Relaxed crystal structures

Na2UF6 (P-31m), relaxed in r2SCAN+U:
{"group": "P-31m", "cell": {"a": 5.521, "c": 5.168}, "sites": [["U", "1a", 0, 0, 0], ["Na", "2d", "1/3", "2/3", 0.5], ["F", "6k", 0.3185, 0, 0.2547]]}

Na2UF6 (C2/m), relaxed in r2SCAN+U:
{"group": "C2/m", "cell": {"a": 9.622, "b": 8.793, "c": 6.665, "beta": 129.17}, "sites": [["Na", "4g", 0, 0.3124, 0], ["U", "2c", 0, 0, 0.5], ["F", "4i", 0.3001, 0, 0.7905], ["F", "8j", 0.0035, 0.173, 0.7344]]}

Na2UF6 (Fddd), relaxed in r2SCAN+U:
{"group": "Fddd", "origin": 1, "cell": {"a": 6.183, "b": 18.811, "c": 11.056}, "sites": [["U", "8a", 0, 0, 0], ["Na", "16f", 0, 0.3368, 0], ["F", "16g", 0, 0, 0.1979], ["F", "32h", 0.2413, -0.0825, 0.0364]]}

Na2UF6 (P21/c), relaxed in r2SCAN+U:
{"group": "P2_1/c", "cell": {"a": 5.198, "b": 5.155, "c": 11.762, "beta": 115.39}, "sites": [["Na", "4e", 0.3362, 0.0018, 0.3344], ["U", "2a", 0, 0, 0], ["F", "4e", 0.0398, 0.6864, 0.3409], ["F", "4e", 0.2878, 0.1873, 0.5018], ["F", "4e", 0.3617, 0.6765, 0.6573]]}
